Relaxed point defects in InGaAs2 (I-42d)

Each is one defect in a periodic cell, named by the atoms that it adds and removes. Nearby atoms may have rearranged, and its site needn't be the most stable one. Unless it was free, the lattice is the bulk crystal's, which may come from another functional.

One interstitial In atom (As24Ga12In13, charge +3), relaxed in r2SCAN+rVV10:
49
Lattice="2.9376 -8.8129 -5.8271 2.9376 8.8129 -5.8271 8.8129 -2.9376 5.8271" pbc="T T T"
In 5.897 -2.905 -8.695
Ga 8.807 0.001 -8.735
As 4.454 -4.529 -7.251
As 7.358 -1.289 -7.265
As 4.436 1.318 -7.304
In 2.958 -8.774 -5.781
Ga 5.868 -5.875 -5.806
In 2.944 -2.955 -5.829
In 8.824 -2.901 -5.844
Ga 5.887 0.015 -5.85
In 3.15 2.962 -5.78
As 4.589 -7.335 -4.35
As 7.214 -4.382 -4.409
As 4.559 -1.453 -4.414
As 10.478 -1.484 -4.399
As 7.16 1.519 -4.404
As 13.121 -4.358 -4.307
As 4.615 4.479 -4.299
In 8.829 0.026 -3.133
Ga 5.788 -3.001 -3.03
In 2.985 -5.874 -2.9
Ga 11.757 -2.913 -2.906
Ga 5.927 2.971 -2.899
In 8.685 -5.774 -2.802
In 3.08 -0.086 -2.796
As 10.323 -4.257 -1.457
As 7.298 -1.651 -1.468
As 4.42 1.688 -1.458
As 10.358 1.694 -1.459
As 10.283 -10.141 -1.411
As 7.347 -7.522 -1.445
As 4.428 -4.239 -1.441
As 1.46 -1.599 -1.42
As 7.356 4.292 -1.441
In 8.842 0.013 -0.11
Ga 8.834 -8.798 -0.003
In 5.893 -5.884 -0.024
Ga 8.807 -3.061 0.016
Ga 2.961 -2.923 -0.009
Ga 8.854 3.1 0.03
In 5.716 0.016 0.06
As 10.178 -7.374 1.455
As 7.464 -4.433 1.484
As 4.238 -1.505 1.521
As 7.493 1.536 1.548
As 10.17 -1.508 1.553
Ga 8.959 -5.808 2.803
In 5.905 -2.926 2.947
Ga 8.828 0.009 3.062

One interstitial In atom (As24Ga12In13, charge +1), relaxed in r2SCAN+rVV10:
49
Lattice="2.9376 -8.8129 -5.8271 2.9376 8.8129 -5.8271 8.8129 -2.9376 5.8271" pbc="T T T"
In 6.034 -2.768 -8.479
As 4.606 1.137 -7.465
As 4.358 -4.581 -7.266
As 7.544 -1.206 -7.133
In 3.135 2.707 -6.1
Ga 5.885 -5.893 -5.862
In 8.793 2.923 -5.856
Ga 5.834 5.86 -5.868
Ga 5.927 -0.015 -5.776
Ga 11.701 -0.015 -5.805
In 2.949 8.746 -5.815
In 8.861 -2.957 -5.728
As 4.578 -7.367 -4.425
As 13.071 -4.453 -4.353
As 7.159 -4.41 -4.376
As 4.541 -1.472 -4.39
As 7.186 1.501 -4.353
As 4.503 4.398 -4.405
As 10.435 -1.461 -4.295
Ga 5.921 -8.781 -2.955
In 2.993 -5.861 -3.01
Ga 5.801 2.929 -2.97
In 8.778 -5.862 -2.915
Ga 11.732 -2.994 -2.934
Ga 5.833 -2.948 -2.933
In 2.909 -0.018 -2.942
In 8.756 -0.016 -2.904
As 7.218 4.332 -1.568
As 7.353 -7.494 -1.46
As 4.38 -4.271 -1.471
As 10.268 -4.269 -1.465
As 1.441 -1.643 -1.503
As 7.304 -1.646 -1.475
As 4.377 1.612 -1.506
As 10.277 1.589 -1.5
As 10.161 -10.261 -1.369
Ga 8.673 3.046 -0.157
In 5.828 -0.016 -0.064
In 11.722 -5.877 0.007
Ga 8.774 -2.967 -0.04
As 10.109 -7.358 1.444
As 7.461 -4.419 1.426
As 4.216 -1.465 1.402
As 10.121 -1.502 1.394
In 10.335 1.431 1.43
As 7.404 1.469 1.424
In 5.825 -2.94 2.825
Ga 8.78 -5.887 2.863
Ga 8.629 -0.152 2.995

One interstitial In atom (As24Ga12In13, charge +2, atomic moments summing to 0.6 μB), relaxed in r2SCAN+rVV10:
49
Lattice="2.9376 -8.8129 -5.8271 2.9376 8.8129 -5.8271 8.8129 -2.9376 5.8271" pbc="T T T"
In 6.04 -2.77 -8.494
As 4.582 1.149 -7.454
As 4.366 -4.572 -7.276
As 7.523 -1.201 -7.152
In 3.119 2.712 -6.091
Ga 5.887 -5.904 -5.863
Ga 5.914 -0.012 -5.768
Ga 11.703 -0.002 -5.811
In 2.968 8.75 -5.825
In 8.841 -2.961 -5.734
As 4.565 -7.358 -4.417
As 13.062 -4.463 -4.38
As 7.153 -4.419 -4.38
As 4.543 -1.48 -4.39
As 7.196 1.498 -4.359
As 4.492 4.399 -4.408
As 10.438 -1.467 -4.321
Ga 5.921 -8.77 -2.963
In 2.984 -5.852 -2.995
Ga 5.807 2.914 -2.96
In 8.779 -5.849 -2.905
Ga 5.829 -2.96 -2.932
Ga 11.72 -2.998 -2.938
In 2.933 -0.011 -2.94
In 8.757 -0.034 -2.912
As 7.226 4.329 -1.564
As 7.355 -7.49 -1.465
As 4.38 -4.273 -1.46
As 10.266 -4.257 -1.461
As 7.302 -1.652 -1.483
As 1.455 -1.631 -1.508
As 4.388 1.605 -1.49
As 10.276 1.59 -1.496
As 10.166 -10.257 -1.365
Ga 8.656 3.026 -0.161
In 5.831 -0.041 -0.063
In 5.865 -5.885 -0.032
In 11.711 -5.864 0.003
Ga 8.764 -2.959 -0.045
Ga 2.901 -2.939 -0.049
As 10.113 -7.358 1.444
As 7.475 -4.422 1.43
As 4.215 -1.474 1.418
As 10.111 -1.489 1.414
In 10.328 1.432 1.439
As 7.411 1.455 1.434
In 5.842 -2.945 2.825
Ga 8.805 -5.876 2.87
Ga 8.631 -0.154 3.01

In in place of one As atom (As23Ga12In13, charge -2), loosely relaxed in r2SCAN+rVV10:
48
Lattice="2.9376 -8.8129 -5.8271 2.9376 8.8129 -5.8271 8.8129 -2.9376 5.8271" pbc="T T T"
In 5.867 -2.863 -8.796
Ga 8.85 -0.038 -8.693
As 4.417 -4.484 -7.358
As 7.371 -1.37 -7.237
As 4.376 1.33 -7.245
Ga 5.879 -5.83 -5.912
In 2.945 -2.947 -5.818
In 8.849 -2.944 -5.77
Ga 5.881 -0.01 -5.845
In 4.624 -7.331 -4.356
As 7.217 -4.398 -4.377
As 13.006 -4.403 -4.427
As 4.558 -1.459 -4.362
As 10.476 -1.449 -4.356
As 7.237 1.472 -4.415
As 4.55 4.423 -4.387
Ga 5.908 2.932 -2.975
In 2.933 -5.867 -2.909
In 8.776 -5.902 -2.899
Ga 5.877 -2.954 -2.917
Ga 11.756 -2.948 -2.899
In 2.926 -0.002 -2.888
In 8.824 0.001 -2.922
As 10.257 -10.148 -1.493
As 10.269 -4.269 -1.455
As 1.427 -1.638 -1.481
As 7.335 -1.604 -1.459
As 4.444 1.658 -1.516
As 7.339 4.258 -1.474
As 7.391 -7.549 -1.404
As 4.387 -4.223 -1.434
As 10.274 1.624 -1.45
In 5.898 -5.871 -0.066
In 11.745 -11.733 0.005
Ga 8.889 -8.801 0.021
Ga 2.933 -2.905 -0.011
Ga 8.811 -2.931 -0.01
In 5.811 -0.013 -0.001
In 11.727 -0.008 0.028
Ga 8.76 2.912 -0.004
As 7.493 -4.414 1.427
As 7.444 1.447 1.446
As 10.133 -7.317 1.494
As 4.263 -1.516 1.487
As 10.102 -1.465 1.482
Ga 8.798 -5.875 2.883
In 5.89 -2.96 2.884
Ga 8.781 0.016 2.923

In in place of one As atom (As23Ga12In13, charge -1, atomic moments summing to 0.6 μB), loosely relaxed in r2SCAN+rVV10:
48
Lattice="2.9376 -8.8129 -5.8271 2.9376 8.8129 -5.8271 8.8129 -2.9376 5.8271" pbc="T T T"
In 5.863 -2.879 -8.811
Ga 8.835 -0.023 -8.559
In 5.873 2.913 -8.637
As 4.425 -4.497 -7.356
As 7.337 -1.384 -7.218
As 4.363 1.294 -7.232
Ga 5.924 -5.828 -5.933
In 2.96 -2.945 -5.832
In 8.868 -2.947 -5.776
In 14.631 -2.932 -5.844
Ga 5.868 -0.018 -5.812
In 4.642 -7.362 -4.41
As 7.223 -4.391 -4.387
As 12.996 -4.415 -4.427
As 7.235 1.468 -4.412
As 4.553 4.422 -4.397
As 4.543 -1.465 -4.348
As 10.472 -1.452 -4.35
Ga 5.914 2.944 -2.987
In 8.79 -5.893 -2.922
Ga 5.882 -2.951 -2.928
Ga 11.743 -2.967 -2.903
In 2.915 0.008 -2.897
In 8.814 -0.006 -2.917
As 10.244 -10.133 -1.516
As 10.264 -4.277 -1.451
As 1.423 -1.628 -1.485
As 7.328 -1.613 -1.456
As 10.275 1.617 -1.465
As 4.455 1.659 -1.542
As 7.342 4.271 -1.494
As 7.421 -7.518 -1.381
As 4.416 -4.224 -1.423
Ga 8.899 -8.822 0.039
In 5.91 -5.868 -0.029
Ga 2.908 -2.903 -0.023
Ga 8.809 -2.933 -0.011
In 5.823 0.008 -0.02
In 11.723 0.002 0.023
Ga 8.765 2.916 -0.027
As 7.501 -4.405 1.447
As 7.454 1.455 1.431
As 10.186 -7.351 1.492
As 10.103 -1.461 1.467
As 4.196 -1.433 1.46
Ga 8.818 -5.894 2.89
In 5.856 -2.922 2.863
Ga 8.79 0.024 2.911

As in place of one Ga atom (As49Ga23In24, charge +2), relaxed in r2SCAN+rVV10:
96
Lattice="-8.8129 -8.8129 -5.8271 8.8129 -8.8129 -5.8271 5.8752 -5.8752 11.6543" pbc="T T T"
As 1.623 -16.144 -10.232
In 0.065 -14.649 -8.767
As 1.48 -18.96 -7.299
As -4.399 -13.066 -7.284
As 1.478 -13.034 -7.283
In 2.97 -14.658 -5.884
Ga 5.863 -11.768 -5.853
As 0.004 -17.624 -5.829
In -2.959 -14.656 -5.774
Ga -5.871 -11.74 -5.824
Ga 0.002 -11.719 -5.829
In -2.945 -8.799 -5.811
As 4.591 -19.091 -4.379
As 1.34 -16.152 -4.358
As -1.314 -13.191 -4.372
As 4.556 -13.224 -4.365
As 1.324 -10.257 -4.377
As 7.193 -10.293 -4.404
As -1.305 -7.336 -4.38
As -4.578 -10.275 -4.347
As 4.583 -7.337 -4.341
In 2.977 -17.688 -2.888
Ga -0.063 -14.668 -2.895
Ga 5.871 -14.708 -2.925
In 2.924 -11.75 -2.935
In 8.755 -11.782 -2.939
In -2.938 -11.727 -2.901
Ga 5.862 -8.888 -2.933
Ga 0.009 -8.796 -2.916
Ga -5.858 -8.734 -2.931
In -2.914 -5.858 -2.932
In 2.938 -5.873 -2.906
As 4.415 -21.878 -1.461
As 4.398 -16.007 -1.464
As 1.476 -13.388 -1.482
As 7.34 -13.395 -1.456
As -1.451 -10.123 -1.465
As 4.388 -10.135 -1.455
As -4.378 -7.485 -1.461
As 1.47 -7.484 -1.454
As 7.341 -7.475 -1.474
As -1.455 -4.251 -1.461
As -1.473 -15.998 -1.427
Ga 2.965 -20.58 0.018
In 0.006 -17.618 0.029
In 5.877 -17.631 0.003
Ga -2.948 -14.67 0.024
Ga 2.943 -14.686 -0.003
Ga 8.817 -14.704 -0.001
In 0.002 -11.758 -0.01
In 5.851 -11.778 -0.048
Ga -2.908 -8.806 -0.008
Ga 2.918 -8.813 -0.003
In 0.003 -5.864 0.006
In -5.843 -11.777 0.058
As 1.623 -10.29 1.45
As 4.255 -19.097 1.475
As 7.49 -16.152 1.455
As 1.635 -16.147 1.461
As -1.61 -13.214 1.458
As 4.267 -13.219 1.462
As 10.139 -13.24 1.457
As 7.482 -10.279 1.474
As -1.609 -7.342 1.455
As 4.227 -7.332 1.453
As 1.628 -4.386 1.466
Ga 2.944 -17.616 2.923
Ga 8.831 -17.609 2.896
In 0.01 -14.68 2.915
In 5.883 -14.689 2.924
In 11.77 -14.702 2.923
Ga -2.918 -11.753 2.923
Ga 8.889 -11.763 2.933
Ga 2.943 -11.749 2.908
In 0.006 -8.816 2.909
In 5.839 -8.745 2.943
Ga 2.922 -5.859 2.928
As 4.397 -16.295 4.379
As 10.28 -16.3 4.368
As 1.479 -13.062 4.367
As 7.356 -13.043 4.352
As -1.467 -10.423 4.368
As 4.424 -10.438 4.352
As 10.295 -10.431 4.406
As 1.473 -7.196 4.368
As 4.409 -4.547 4.365
In -2.927 -14.694 5.804
In 8.832 -14.671 5.827
Ga 0.02 -11.729 5.807
Ga 5.888 -11.743 5.822
In 2.951 -8.811 5.82
As 1.329 -10.277 7.276
As 7.198 -10.283 7.286
As 4.564 -7.349 7.282
Ga 5.887 -8.811 8.74
As 7.36 -7.497 10.189

As in place of one In atom (As49Ga24In23, charge +2), relaxed in r2SCAN+rVV10:
96
Lattice="-8.8129 -8.8129 -5.8271 8.8129 -8.8129 -5.8271 5.8752 -5.8752 11.6543" pbc="T T T"
As 1.541 -16.212 -10.268
In -0.048 -14.679 -8.729
As 1.468 -18.948 -7.252
As 1.482 -13.088 -7.303
As -4.45 -13.017 -7.29
Ga 5.897 -11.747 -5.904
Ga 0.012 -17.606 -5.801
In 2.974 -14.66 -5.818
In -2.969 -14.646 -5.809
Ga 0.006 -11.761 -5.843
Ga -5.876 -11.736 -5.752
In 2.917 -8.814 -5.826
As 1.347 -16.136 -4.365
As -1.307 -13.216 -4.379
As 4.613 -13.166 -4.365
As -4.528 -10.27 -4.362
As 1.318 -10.298 -4.376
As 7.276 -10.217 -4.439
As -1.3 -7.337 -4.369
As 4.536 -7.341 -4.361
As 4.557 -19.129 -4.335
In 2.956 -17.616 -2.907
Ga 0.007 -14.683 -2.915
Ga 5.892 -14.675 -2.91
In -2.911 -11.758 -2.905
In 8.874 -11.757 -2.907
In 2.945 -11.745 -2.916
Ga -5.893 -8.873 -2.912
Ga 0.004 -8.822 -2.92
Ga 5.898 -8.746 -2.914
In -2.943 -5.908 -2.92
In 2.919 -5.864 -2.896
As -1.442 -16.019 -1.459
As 4.407 -15.984 -1.456
As 1.475 -13.365 -1.467
As 7.358 -13.344 -1.467
As -1.467 -10.126 -1.456
As 4.456 -10.136 -1.493
As -4.439 -7.507 -1.471
As 1.476 -7.511 -1.466
As -1.457 -4.282 -1.476
As 4.467 -21.956 -1.39
As 7.338 -7.471 -1.423
In 0.033 -17.641 -0.003
In 5.882 -17.594 -0.004
Ga 2.934 -14.671 0.005
Ga 8.833 -14.675 -0.002
In 0.022 -11.736 -0.015
In 5.893 -11.742 0.009
Ga -2.954 -8.838 0.001
Ga 2.972 -8.814 -0.027
In 0.001 -5.906 -0.004
Ga 2.947 -20.567 0.076
As -1.613 -13.228 1.422
As 1.648 -10.276 1.436
As 4.267 -7.352 1.449
As -1.644 -7.346 1.446
As 4.262 -19.061 1.464
As 1.61 -16.148 1.467
As 7.502 -16.134 1.453
As 4.267 -13.212 1.452
As 10.153 -13.217 1.482
As 7.516 -10.276 1.467
As 1.622 -4.437 1.456
Ga 2.931 -17.6 2.925
Ga 8.799 -17.636 2.887
In 5.883 -14.669 2.921
In 11.747 -14.744 2.91
In 0.01 -14.634 2.903
Ga -2.868 -11.771 2.913
Ga 2.964 -11.733 2.898
Ga 8.827 -11.75 2.928
In 0.018 -8.798 2.873
In 5.888 -8.809 2.914
Ga 2.956 -5.9 2.917
As 4.419 -16.306 4.364
As 10.255 -16.315 4.363
As 1.504 -13.067 4.359
As 7.349 -13.043 4.385
As 10.34 -10.466 4.366
As -1.466 -10.402 4.351
As 4.416 -10.425 4.369
As 1.465 -7.195 4.365
As 4.414 -4.562 4.357
Ga -0.009 -11.758 5.743
As -2.931 -14.687 5.826
In 2.97 -14.683 5.825
Ga 5.879 -11.723 5.843
In 2.897 -8.855 5.808
Ga 5.879 -5.891 5.8
In 2.958 -2.959 5.839
As 4.534 -7.356 7.246
As 1.276 -10.342 7.289
As 7.205 -10.24 7.309
Ga 5.818 -8.79 8.734
As 7.287 -7.416 10.26

Ga in place of one As atom (As47Ga25In24, charge -2), relaxed in r2SCAN+rVV10:
96
Lattice="-8.8129 -8.8129 -5.8271 8.8129 -8.8129 -5.8271 5.8752 -5.8752 11.6543" pbc="T T T"
In 0.068 -17.558 -11.566
Ga 1.676 -16.157 -10.196
In 0.067 -14.756 -8.826
As 1.488 -18.96 -7.269
As -4.403 -13.063 -7.286
As 1.43 -13.056 -7.288
In 2.92 -14.699 -5.877
Ga 5.857 -11.767 -5.822
Ga -5.873 -11.729 -5.84
Ga 0.014 -11.732 -5.823
In 2.946 -8.814 -5.821
As 4.564 -19.097 -4.376
As 1.315 -16.167 -4.388
As -1.298 -13.225 -4.378
As 4.528 -13.244 -4.383
As 1.314 -10.26 -4.352
As 7.171 -10.287 -4.407
As -1.337 -7.343 -4.372
As 4.57 -7.341 -4.376
As -4.554 -10.3 -4.348
In 2.937 -17.629 -2.929
Ga 0.013 -14.697 -2.925
Ga 5.867 -14.687 -2.918
In -2.925 -11.759 -2.931
In 2.939 -11.751 -2.917
In 8.809 -11.709 -2.93
Ga -5.914 -8.772 -2.944
Ga -0.007 -8.795 -2.904
Ga 5.898 -8.818 -2.916
In -2.98 -5.878 -2.914
In 2.95 -5.872 -2.922
As 4.403 -21.897 -1.46
As -1.463 -16.002 -1.461
As 4.411 -16.019 -1.459
As 1.469 -13.371 -1.458
As 7.35 -13.365 -1.484
As 4.406 -10.123 -1.463
As 1.467 -7.475 -1.453
As 7.337 -7.48 -1.455
As -1.481 -4.252 -1.476
As -1.466 -10.13 -1.45
As -4.39 -7.534 -1.442
Ga 2.959 -20.554 -0.006
In 5.867 -17.667 0.002
In 0.005 -17.625 0.002
Ga -2.925 -14.675 0
Ga 2.938 -14.698 -0.007
Ga 8.793 -14.693 -0.008
In 0.003 -11.75 0.009
In 5.887 -11.75 -0.019
In 11.733 -11.763 0.018
Ga -2.92 -8.796 0.021
Ga 2.939 -8.804 -0.003
Ga 8.805 -8.823 -0.024
In 5.879 -5.881 -0.004
In -0.002 -5.843 -0.003
As 7.489 -16.174 1.448
As 4.277 -13.227 1.43
As 4.24 -19.092 1.484
As 1.6 -16.132 1.465
As -1.618 -13.21 1.467
As 10.111 -13.244 1.463
As 1.631 -10.275 1.453
As 7.49 -10.281 1.454
As -1.596 -7.325 1.463
As 4.249 -7.335 1.464
As 1.625 -4.386 1.455
Ga 2.93 -17.613 2.902
Ga 8.81 -17.647 2.917
In 5.874 -14.708 2.907
In 11.754 -14.688 2.923
Ga 2.961 -11.764 2.891
Ga 8.808 -11.753 2.912
Ga -2.947 -11.744 2.931
In 0.005 -8.802 2.917
In 5.874 -8.811 2.915
Ga 2.93 -5.864 2.917
In -0.013 -14.679 2.957
As 1.488 -13.028 4.347
As -1.45 -10.421 4.348
As 4.393 -16.301 4.378
As 10.276 -16.315 4.369
As 7.34 -13.082 4.363
As 4.402 -10.429 4.368
As 10.279 -10.433 4.365
As 1.479 -7.187 4.38
As 4.41 -4.551 4.372
In 2.896 -14.685 5.826
Ga -0.045 -11.797 5.849
Ga 5.865 -11.767 5.817
In 2.951 -8.799 5.857
As 1.317 -10.265 7.256
As 7.191 -10.302 7.262
As 4.584 -7.329 7.287
Ga 5.893 -8.825 8.731
As 7.31 -7.505 10.196
